Relaxed structures from a DFT study of gaseous WCp(CO)(NO); name: carbonyl(cyclopentadienyl)(nitrosyl)tungsten

They can include metastable forms and fragments. An ion may have rearranged or come apart. Learned potentials proposed many of the starting structures.

The neutral form of WCp(CO)(NO) (6 C, 5 H, 1 N, 2 O and 1 W atoms, singlet), relaxed in ωB97X-D3(BJ):
15
pbc="F F F"
W -0.559 0.861 0.113
C 1.17 -0.51 0.55
C 0.063 -1.301 0.101
C -0.148 -0.985 -1.292
C 0.807 -0.006 -1.663
C 1.637 0.29 -0.547
H 1.603 -0.533 1.549
H -0.452 -2.073 0.67
H -0.897 -1.433 -1.944
H 0.883 0.462 -2.646
H 2.484 0.974 -0.535
C -2.427 0.355 0.49
O -3.464 -0.075 0.763
N -0.435 1.747 1.664
O -0.265 2.226 2.727

The cation of WCp(CO)(NO) (6 C, 5 H, 1 N, 2 O and 1 W atoms, charge +1, doublet), relaxed in ωB97X-D3(BJ):
15
pbc="F F F"
W -0.54 0.85 0.238
C -0.014 -0.889 -1.221
C 0.782 0.21 -1.619
C 1.649 0.551 -0.525
C 1.391 -0.347 0.542
C 0.326 -1.22 0.137
H -0.765 -1.392 -1.832
H 0.752 0.706 -2.591
H 2.395 1.348 -0.524
H 1.897 -0.363 1.508
H -0.079 -2.047 0.721
C -2.567 0.419 0.034
O -3.642 0.086 -0.06
N -0.771 1.051 2.021
O -0.813 1.038 3.172

The anion of WCp(CO)(NO) (6 C, 5 H, 1 N, 2 O and 1 W atoms, charge -1, doublet), relaxed in ωB97X-D3(BJ):
15
pbc="F F F"
W -0.574 0.385 0.629
C 1.314 0.63 -0.782
C 1.705 -0.27 0.254
C 0.894 -1.438 0.151
C 0.03 -1.281 -0.976
C 0.29 0.001 -1.556
H 1.743 1.614 -0.97
H 2.464 -0.082 1.014
H 0.941 -2.31 0.802
H -0.698 -2.01 -1.33
H -0.196 0.418 -2.438
C -2.448 0.515 0.134
O -3.568 0.572 -0.232
N -0.852 1.312 2.14
O -1.046 1.945 3.159
